Relaxed crystal structures

AlSb (P63mc), relaxed in PBE:
{"group": "P6_3mc", "cell": {"a": 4.39, "c": 7.223}, "sites": [["Al", "2b", "1/3", "2/3", 0], ["Sb", "2b", "1/3", "2/3", 0.3742]]}

AlSb (Cmcm), relaxed in PBE:
{"group": "Cmcm", "cell": {"a": 5.638, "b": 6.494, "c": 5.257}, "sites": [["Al", "4c", 0, 0.6264, 0.25], ["Sb", "4c", 0, 0.1945, 0.25]]}

AlSb (P-3m1), relaxed in PBE:
{"group": "P-3m1", "cell": {"a": 4.307, "c": 7.506}, "sites": [["Al", "2d", "1/3", "2/3", 0.8826], ["Sb", "2d", "1/3", "2/3", 0.2636]]}

AlSb (Pa-3), relaxed in PBE:
{"group": "Pa-3", "cell": {"a": 7.601}, "sites": [["Al", "8c", 0.1566, 0.1566, 0.1566], ["Sb", "8c", 0.3587, 0.3587, 0.3587]]}

AlSb (R-3m), relaxed in PBE:
{"group": "R-3m", "cell": {"a": 4.425, "c": 43.36}, "sites": [["Al", "6c", 0, 0, 0.0299], ["Sb", "6c", 0, 0, 0.7182], ["Al", "6c", 0, 0, 0.7796], ["Sb", "6c", 0, 0, 0.4669]]}
